Relaxed surfaces of Rh2ReC3Ti2Mo (P63mc)

Miller indices refer to the conventional cell with roughly a = 3.0 Å, c = 27.8 Å. A slab's termination, or an adsorbate's site, needn't be the most stable one. Unless it was free, the lattice is the bulk crystal's, which may come from another functional.

A (0001) slab (6 C, 2 Mo, 2 Re, 4 Rh and 4 Ti atoms), relaxed in RPBE with the first 9 atoms held:
18
Lattice="2.9638 0 0 -1.4819 2.5668 0 0 0 40.6617" pbc="T T F"
Rh 0 0 6.128
Re 0 1.711 8.163
C 0 0 9.367
Ti 1.482 0.856 10.731
C 0 1.711 11.983
Ti 0 0 13.288
C 1.482 0.856 14.6
Mo 0 1.711 15.817
Rh 1.482 0.856 17.944
Rh 0 0 20.215
Re 1.482 0.856 22.277
C 0 0 23.483
Ti 0 1.711 24.838
C 1.482 0.856 26.097
Ti 0 0 27.394
C 0 1.711 28.709
Mo 1.482 0.856 29.94
Rh 0 1.711 31.988

A (0001) slab with H2O added as an adsorbate (42 C, 2 H, 14 Mo, 1 O, 14 Re, 28 Rh and 28 Ti atoms), relaxed in RPBE with the first 63 atoms held:
129
Lattice="-1.4819 7.7003 0 -7.4096 2.5668 0 0 0 40.6617" pbc="T T F"
Rh -2.964 1.711 6.165
Rh -7.41 4.278 6.165
Rh -4.446 4.278 6.165
Rh -1.482 4.278 6.165
Rh -5.928 6.845 6.165
Rh -2.964 6.845 6.165
Rh -7.41 9.411 6.165
Mo -1.482 0.856 8.213
Mo -5.928 3.422 8.213
Mo -2.964 3.422 8.213
Mo -7.41 5.989 8.213
Mo -4.446 5.989 8.213
Mo -1.482 5.989 8.213
Mo -5.928 8.556 8.213
C -2.964 1.711 9.444
C -7.41 4.278 9.444
C -4.446 4.278 9.444
C -1.482 4.278 9.444
C -5.928 6.845 9.444
C -2.964 6.845 9.444
C -7.41 9.411 9.444
Ti 0 0 10.756
Ti -4.446 2.567 10.756
Ti -1.482 2.567 10.756
Ti -5.928 5.134 10.756
Ti -2.964 5.134 10.756
Ti -7.41 7.7 10.756
Ti -4.446 7.7 10.756
C -1.482 0.856 12.061
C -5.928 3.422 12.061
C -2.964 3.422 12.061
C -7.41 5.989 12.061
C -4.446 5.989 12.061
C -1.482 5.989 12.061
C -5.928 8.556 12.061
Ti -2.964 1.711 13.313
Ti -7.41 4.278 13.313
Ti -4.446 4.278 13.313
Ti -1.482 4.278 13.313
Ti -5.928 6.845 13.313
Ti -2.964 6.845 13.313
Ti -7.41 9.411 13.313
C 0 0 14.674
C -4.446 2.567 14.674
C -1.482 2.567 14.674
C -5.928 5.134 14.674
C -2.964 5.134 14.674
C -7.41 7.7 14.674
C -4.446 7.7 14.674
Re -1.482 0.856 15.883
Re -5.928 3.422 15.883
Re -2.964 3.422 15.883
Re -7.41 5.989 15.883
Re -4.446 5.989 15.883
Re -1.482 5.989 15.883
Re -5.928 8.556 15.883
Rh 0 0 17.944
Rh -4.446 2.567 17.944
Rh -1.482 2.567 17.944
Rh -5.928 5.134 17.944
Rh -2.964 5.134 17.944
Rh -7.41 7.7 17.944
Rh -4.446 7.7 17.944
Rh -1.483 0.856 20.218
Rh -5.929 3.423 20.218
Rh -2.965 3.422 20.218
Rh -7.411 5.99 20.218
Rh -4.447 5.99 20.218
Rh -1.483 5.99 20.218
Rh -5.929 8.556 20.218
Mo -2.966 1.711 22.346
Mo -7.411 4.278 22.346
Mo -4.447 4.278 22.346
Mo -1.483 4.279 22.346
Mo -5.929 6.845 22.346
Mo -2.965 6.846 22.346
Mo -7.411 9.412 22.346
C -1.484 0.856 23.562
C -5.929 3.423 23.562
C -2.965 3.423 23.563
C -7.411 5.989 23.563
C -4.447 5.99 23.562
C -1.483 5.99 23.563
C -5.929 8.556 23.562
Ti -0.001 0 24.879
Ti -4.447 2.568 24.879
Ti -1.483 2.567 24.878
Ti -5.93 5.134 24.879
Ti -2.965 5.134 24.878
Ti -7.411 7.701 24.878
Ti -4.447 7.701 24.881
C -2.965 1.712 26.181
C -7.412 4.278 26.178
C -4.447 4.279 26.178
C -1.484 4.279 26.178
C -5.929 6.846 26.181
C -2.966 6.845 26.181
C -7.411 9.412 26.178
Ti -1.482 0.857 27.432
Ti -5.929 3.423 27.432
Ti -2.966 3.422 27.429
Ti -7.411 5.99 27.429
Ti -4.448 5.988 27.432
Ti -1.483 5.989 27.429
Ti -5.932 8.558 27.432
C -0.007 0.003 28.795
C -4.447 2.563 28.793
C -1.483 2.564 28.793
C -5.926 5.137 28.794
C -2.97 5.135 28.794
C -7.41 7.704 28.792
C -4.448 7.701 28.806
Re -2.964 1.716 30.009
Re -7.408 4.279 29.995
Re -4.449 4.276 29.994
Re -1.484 4.279 29.994
Re -5.934 6.845 30.009
Re -2.963 6.842 30.013
Re -7.414 9.414 29.993
Rh -7.385 2.568 32.04
Rh -4.455 2.586 32.036
Rh -1.473 2.592 32.037
Rh -5.943 5.116 32.038
Rh -2.952 5.108 32.038
Rh -7.432 7.696 32.035
Rh -4.445 7.7 32.064
O -4.578 7.774 34.466
H -5.476 7.402 34.563
H -4.708 8.736 34.57

A (0001) slab with H2O added as an adsorbate (42 C, 2 H, 14 Mo, 1 O, 14 Re, 28 Rh and 28 Ti atoms), relaxed in RPBE with the first 63 atoms held:
129
Lattice="-1.4819 7.7003 0 -7.4096 2.5668 0 0 0 40.6617" pbc="T T F"
Rh 0 0 6.128
Rh -4.446 2.567 6.128
Rh -1.482 2.567 6.128
Rh -5.928 5.134 6.128
Rh -2.964 5.134 6.128
Rh -7.41 7.7 6.128
Rh -4.446 7.7 6.128
Re -2.964 1.711 8.163
Re -7.41 4.278 8.163
Re -4.446 4.278 8.163
Re -1.482 4.278 8.163
Re -5.928 6.845 8.163
Re -2.964 6.845 8.163
Re -7.41 9.411 8.163
C 0 0 9.367
C -4.446 2.567 9.367
C -1.482 2.567 9.367
C -5.928 5.134 9.367
C -2.964 5.134 9.367
C -7.41 7.7 9.367
C -4.446 7.7 9.367
Ti -1.482 0.856 10.731
Ti -5.928 3.422 10.731
Ti -2.964 3.422 10.731
Ti -7.41 5.989 10.731
Ti -4.446 5.989 10.731
Ti -1.482 5.989 10.731
Ti -5.928 8.556 10.731
C -2.964 1.711 11.983
C -7.41 4.278 11.983
C -4.446 4.278 11.983
C -1.482 4.278 11.983
C -5.928 6.845 11.983
C -2.964 6.845 11.983
C -7.41 9.411 11.983
Ti 0 0 13.288
Ti -4.446 2.567 13.288
Ti -1.482 2.567 13.288
Ti -5.928 5.134 13.288
Ti -2.964 5.134 13.288
Ti -7.41 7.7 13.288
Ti -4.446 7.7 13.288
C -1.482 0.856 14.6
C -5.928 3.422 14.6
C -2.964 3.422 14.6
C -7.41 5.989 14.6
C -4.446 5.989 14.6
C -1.482 5.989 14.6
C -5.928 8.556 14.6
Mo -2.964 1.711 15.817
Mo -7.41 4.278 15.817
Mo -4.446 4.278 15.817
Mo -1.482 4.278 15.817
Mo -5.928 6.845 15.817
Mo -2.964 6.845 15.817
Mo -7.41 9.411 15.817
Rh -1.482 0.856 17.944
Rh -5.928 3.422 17.944
Rh -2.964 3.422 17.944
Rh -7.41 5.989 17.944
Rh -4.446 5.989 17.944
Rh -1.482 5.989 17.944
Rh -5.928 8.556 17.944
Rh -4.446 2.565 20.217
Rh -1.482 2.565 20.217
Rh -5.928 5.132 20.217
Rh -2.964 5.132 20.217
Rh -7.41 7.698 20.217
Rh -4.445 7.699 20.217
Rh -1.482 7.698 20.217
Re -1.482 0.854 22.284
Re -5.928 3.421 22.284
Re -2.964 3.421 22.283
Re -7.41 5.987 22.283
Re -4.446 5.987 22.283
Re -1.482 5.987 22.283
Re -5.928 8.554 22.283
C -4.446 2.565 23.489
C -1.482 2.565 23.489
C -5.928 5.132 23.489
C -2.964 5.132 23.489
C -7.41 7.698 23.489
C -4.446 7.698 23.489
C -1.482 7.698 23.489
Ti -2.964 1.709 24.845
Ti -7.41 4.276 24.844
Ti -4.445 4.276 24.844
Ti -1.482 4.276 24.843
Ti -5.927 6.843 24.844
Ti -2.964 6.842 24.843
Ti -7.409 9.409 24.844
C -1.482 0.854 26.103
C -5.927 3.42 26.103
C -2.964 3.42 26.102
C -7.409 5.987 26.103
C -4.446 5.987 26.101
C -1.482 5.987 26.101
C -5.928 8.554 26.102
Ti -4.445 2.564 27.4
Ti -1.481 2.565 27.4
Ti -5.928 5.131 27.4
Ti -2.964 5.131 27.402
Ti -7.409 7.699 27.399
Ti -4.446 7.698 27.4
Ti -1.482 7.699 27.4
C -2.961 1.71 28.715
C -7.41 4.275 28.709
C -4.448 4.276 28.715
C -1.482 4.275 28.714
C -5.928 6.84 28.714
C -2.963 6.844 28.715
C -7.411 9.41 28.715
Mo -1.479 0.855 29.947
Mo -5.931 3.421 29.948
Mo -2.966 3.42 29.945
Mo -7.409 5.984 29.946
Mo -4.446 5.989 29.942
Mo -1.481 5.986 29.943
Mo -5.926 8.554 29.947
Rh -2.988 1.708 31.988
Rh -7.409 4.279 32.009
Rh -4.423 4.277 31.989
Rh -1.496 4.295 31.988
Rh -2.974 6.822 31.989
Rh -5.915 6.862 31.987
Rh -7.397 9.391 31.987
O -7.402 4.149 34.508
H -0.746 0.969 34.59
H -6.62 3.572 34.587

A (0001) slab with NH3 added as an adsorbate (42 C, 3 H, 14 Mo, 1 N, 14 Re, 28 Rh and 28 Ti atoms), relaxed in RPBE with the first 63 atoms held:
130
Lattice="-1.4819 7.7003 0 -7.4096 2.5668 0 0 0 40.6617" pbc="T T F"
Rh -2.964 1.711 6.165
Rh -7.41 4.278 6.165
Rh -4.446 4.278 6.165
Rh -1.482 4.278 6.165
Rh -5.928 6.845 6.165
Rh -2.964 6.845 6.165
Rh -7.41 9.411 6.165
Mo -1.482 0.856 8.213
Mo -5.928 3.422 8.213
Mo -2.964 3.422 8.213
Mo -7.41 5.989 8.213
Mo -4.446 5.989 8.213
Mo -1.482 5.989 8.213
Mo -5.928 8.556 8.213
C -2.964 1.711 9.444
C -7.41 4.278 9.444
C -4.446 4.278 9.444
C -1.482 4.278 9.444
C -5.928 6.845 9.444
C -2.964 6.845 9.444
C -7.41 9.411 9.444
Ti 0 0 10.756
Ti -4.446 2.567 10.756
Ti -1.482 2.567 10.756
Ti -5.928 5.134 10.756
Ti -2.964 5.134 10.756
Ti -7.41 7.7 10.756
Ti -4.446 7.7 10.756
C -1.482 0.856 12.061
C -5.928 3.422 12.061
C -2.964 3.422 12.061
C -7.41 5.989 12.061
C -4.446 5.989 12.061
C -1.482 5.989 12.061
C -5.928 8.556 12.061
Ti -2.964 1.711 13.313
Ti -7.41 4.278 13.313
Ti -4.446 4.278 13.313
Ti -1.482 4.278 13.313
Ti -5.928 6.845 13.313
Ti -2.964 6.845 13.313
Ti -7.41 9.411 13.313
C 0 0 14.674
C -4.446 2.567 14.674
C -1.482 2.567 14.674
C -5.928 5.134 14.674
C -2.964 5.134 14.674
C -7.41 7.7 14.674
C -4.446 7.7 14.674
Re -1.482 0.856 15.883
Re -5.928 3.422 15.883
Re -2.964 3.422 15.883
Re -7.41 5.989 15.883
Re -4.446 5.989 15.883
Re -1.482 5.989 15.883
Re -5.928 8.556 15.883
Rh 0 0 17.944
Rh -4.446 2.567 17.944
Rh -1.482 2.567 17.944
Rh -5.928 5.134 17.944
Rh -2.964 5.134 17.944
Rh -7.41 7.7 17.944
Rh -4.446 7.7 17.944
Rh -1.482 0.855 20.219
Rh -5.928 3.423 20.219
Rh -2.964 3.422 20.219
Rh -7.41 5.989 20.219
Rh -4.445 5.989 20.219
Rh -1.482 5.989 20.219
Rh -5.928 8.556 20.219
Mo -2.964 1.711 22.347
Mo -7.41 4.278 22.347
Mo -4.446 4.278 22.347
Mo -1.482 4.278 22.347
Mo -5.928 6.845 22.347
Mo -2.963 6.845 22.347
Mo -7.41 9.412 22.347
C -1.482 0.855 23.564
C -5.928 3.422 23.564
C -2.964 3.422 23.564
C -7.41 5.989 23.564
C -4.446 5.989 23.564
C -1.482 5.989 23.564
C -5.927 8.556 23.564
Ti 0 0 24.882
Ti -4.445 2.566 24.88
Ti -1.482 2.567 24.88
Ti -5.927 5.134 24.879
Ti -2.964 5.133 24.88
Ti -7.41 7.7 24.879
Ti -4.446 7.701 24.879
C -2.963 1.711 26.179
C -7.409 4.278 26.183
C -4.446 4.278 26.179
C -1.482 4.278 26.179
C -5.928 6.845 26.179
C -2.964 6.845 26.183
C -7.41 9.411 26.183
Ti -1.483 0.857 27.434
Ti -5.926 3.423 27.434
Ti -2.964 3.422 27.434
Ti -7.409 5.989 27.43
Ti -4.446 5.989 27.43
Ti -1.483 5.987 27.434
Ti -5.928 8.556 27.43
C 0 0 28.804
C -4.451 2.569 28.796
C -1.481 2.561 28.796
C -5.926 5.13 28.795
C -2.96 5.137 28.796
C -7.414 7.701 28.795
C -4.443 7.704 28.795
Re -2.966 1.713 29.995
Re -7.407 4.282 30.012
Re -4.443 4.279 29.995
Re -1.482 4.275 29.995
Re -5.928 6.845 29.996
Re -2.968 6.845 30.012
Re -7.408 9.407 30.012
Rh -4.414 2.572 32.042
Rh -1.502 2.591 32.042
Rh -2.975 5.104 32.042
Rh -5.909 5.159 32.04
Rh -7.397 7.671 32.04
Rh -4.477 7.704 32.04
Rh 0 0 32.087
N 0 0 34.305
H -0.836 0.471 34.657
H -6.584 3.055 34.657
H -1.472 6.741 34.657

A (0001) slab with NH3 added as an adsorbate (42 C, 3 H, 14 Mo, 1 N, 14 Re, 28 Rh and 28 Ti atoms), relaxed in RPBE with the first 63 atoms held:
130
Lattice="-1.4819 7.7003 0 -7.4096 2.5668 0 0 0 40.6617" pbc="T T F"
Rh 0 0 6.128
Rh -4.446 2.567 6.128
Rh -1.482 2.567 6.128
Rh -5.928 5.134 6.128
Rh -2.964 5.134 6.128
Rh -7.41 7.7 6.128
Rh -4.446 7.7 6.128
Re -2.964 1.711 8.163
Re -7.41 4.278 8.163
Re -4.446 4.278 8.163
Re -1.482 4.278 8.163
Re -5.928 6.845 8.163
Re -2.964 6.845 8.163
Re -7.41 9.411 8.163
C 0 0 9.367
C -4.446 2.567 9.367
C -1.482 2.567 9.367
C -5.928 5.134 9.367
C -2.964 5.134 9.367
C -7.41 7.7 9.367
C -4.446 7.7 9.367
Ti -1.482 0.856 10.731
Ti -5.928 3.422 10.731
Ti -2.964 3.422 10.731
Ti -7.41 5.989 10.731
Ti -4.446 5.989 10.731
Ti -1.482 5.989 10.731
Ti -5.928 8.556 10.731
C -2.964 1.711 11.983
C -7.41 4.278 11.983
C -4.446 4.278 11.983
C -1.482 4.278 11.983
C -5.928 6.845 11.983
C -2.964 6.845 11.983
C -7.41 9.411 11.983
Ti 0 0 13.288
Ti -4.446 2.567 13.288
Ti -1.482 2.567 13.288
Ti -5.928 5.134 13.288
Ti -2.964 5.134 13.288
Ti -7.41 7.7 13.288
Ti -4.446 7.7 13.288
C -1.482 0.856 14.6
C -5.928 3.422 14.6
C -2.964 3.422 14.6
C -7.41 5.989 14.6
C -4.446 5.989 14.6
C -1.482 5.989 14.6
C -5.928 8.556 14.6
Mo -2.964 1.711 15.817
Mo -7.41 4.278 15.817
Mo -4.446 4.278 15.817
Mo -1.482 4.278 15.817
Mo -5.928 6.845 15.817
Mo -2.964 6.845 15.817
Mo -7.41 9.411 15.817
Rh -1.482 0.856 17.944
Rh -5.928 3.422 17.944
Rh -2.964 3.422 17.944
Rh -7.41 5.989 17.944
Rh -4.446 5.989 17.944
Rh -1.482 5.989 17.944
Rh -5.928 8.556 17.944
Rh 0 0 20.218
Rh -4.446 2.567 20.218
Rh -1.482 2.566 20.218
Rh -5.927 5.133 20.218
Rh -2.964 5.133 20.218
Rh -7.41 7.701 20.218
Rh -4.446 7.7 20.218
Re -1.482 0.855 22.284
Re -5.928 3.422 22.284
Re -2.964 3.422 22.284
Re -7.41 5.989 22.283
Re -4.446 5.989 22.284
Re -1.482 5.989 22.284
Re -5.928 8.556 22.284
C 0 0 23.49
C -4.446 2.567 23.49
C -1.482 2.567 23.49
C -5.928 5.134 23.49
C -2.964 5.134 23.49
C -7.41 7.7 23.49
C -4.446 7.7 23.49
Ti -2.964 1.712 24.845
Ti -7.409 4.278 24.845
Ti -4.446 4.277 24.845
Ti -1.482 4.277 24.845
Ti -5.928 6.845 24.845
Ti -2.964 6.845 24.844
Ti -7.409 9.412 24.845
C -1.482 0.856 26.103
C -5.928 3.422 26.102
C -2.964 3.422 26.102
C -7.41 5.989 26.103
C -4.446 5.989 26.103
C -1.481 5.989 26.103
C -5.928 8.556 26.102
Ti -4.446 2.567 27.404
Ti -1.482 2.567 27.401
Ti -5.928 5.133 27.401
Ti -2.964 5.135 27.4
Ti -7.409 7.7 27.401
Ti -4.445 7.7 27.4
Ti -1.483 7.699 27.4
C -2.963 1.71 28.716
C -7.411 4.275 28.716
C -4.445 4.28 28.716
C -1.484 4.281 28.716
C -5.924 6.845 28.716
C -2.964 6.845 28.705
C -7.412 9.411 28.716
Mo -1.482 0.849 29.945
Mo -5.929 3.424 29.944
Mo -2.962 3.422 29.944
Mo -7.41 5.989 29.948
Mo -4.441 5.992 29.945
Mo -1.487 5.992 29.945
Mo -5.929 8.554 29.944
Rh -2.984 1.738 31.991
Rh -4.459 4.247 31.991
Rh -7.393 4.305 31.989
Rh -1.467 4.25 31.989
Rh -5.959 6.846 31.989
Rh -2.964 6.845 32.03
Rh -7.376 9.416 31.991
N -2.964 6.845 34.306
H -2.955 5.888 34.664
H -3.796 7.316 34.664
H -2.14 7.33 34.664
